Monoclinic Hf5Zr3Pt2Cu2 from first principles

This crystal was built from Hf4PtCu (Cmmm; itself a constructed crystal) by replacing 37.5% of the Hf by Zr in an ordered pattern.

How was it computed?
We optimised the atoms and lattice with plane-wave r2SCAN in VASP, keeping the symmetry. We then ran GAM (VASP) on the result. For comparison we relaxed it with PBEsol (VASP) and the machine-learned potential MACE-MPA-0.

Computing times, on virtual CPUs of a shared Intel Xeon server
Method | k-points | One run
r2SCAN (VASP) | 6×5×5 | not given
r2SCAN (GPAW) | 6×5×5 | 11 min on 8 CPUs
PBEsol (VASP) | 6×5×5 | not given
GAM (VASP) | 6×5×5 | not given
MACE-MPA-0 | n/a | under 1 s on 1 CPU
One run is the wall time to compute the 12-atom cell from scratch, at fixed geometry with those k-points, plus any analysis of its bands, orbitals and charges, which differs between methods.

GAM is a nonseparable gradient functional of the Minnesota family, made for molecules, including those with transition metals. The density of states is a broadened average over interpolated bands, and can be 20% or more from the value at the Fermi level itself.

Where are the atoms?
The crystal is monoclinic (Cm). Its primitive cell in POSCAR format:
Hf5Zr3Pt2Cu2
1.0
2.2801 -5.5436 0
4.5576 -0.0011 4.5626
-4.5576 0.0011 4.5626
Cu Hf Zr Pt
2 5 3 2
Direct
0.9979 0.4992 0.9981
0.9979 0.0019 0.5008
0.31 0.1738 0.8262
0.3119 0.6709 0.3291
0.6939 0.326 0.674
0.6871 0.3279 0.1715
0.6871 0.8285 0.6721
0.6907 0.8277 0.1723
0.3156 0.67 0.8277
0.3156 0.1723 0.33
0.0007 0.0038 0.9962
0.9916 0.4978 0.5022

What is known of its stability?
At 0 K, MACE-MPA-0 finds no imaginary vibration at the zone centre.

What does the calculation predict?
Property | r2SCAN | PBEsol | MACE-MPA-0 | GAM
Formation energy (eV/atom) | −0.479 | −0.450 | −0.455 | n/a
Volume per atom (Å³) | 19.21 | 18.73 | 19.41 | n/a
Bulk modulus (GPa) | n/a | n/a | 139 | n/a
Density of states within 0.4 eV of E_F (states/eV per atom) | 0.64 | 0.67 | n/a | 0.71

It has no band gap in r2SCAN.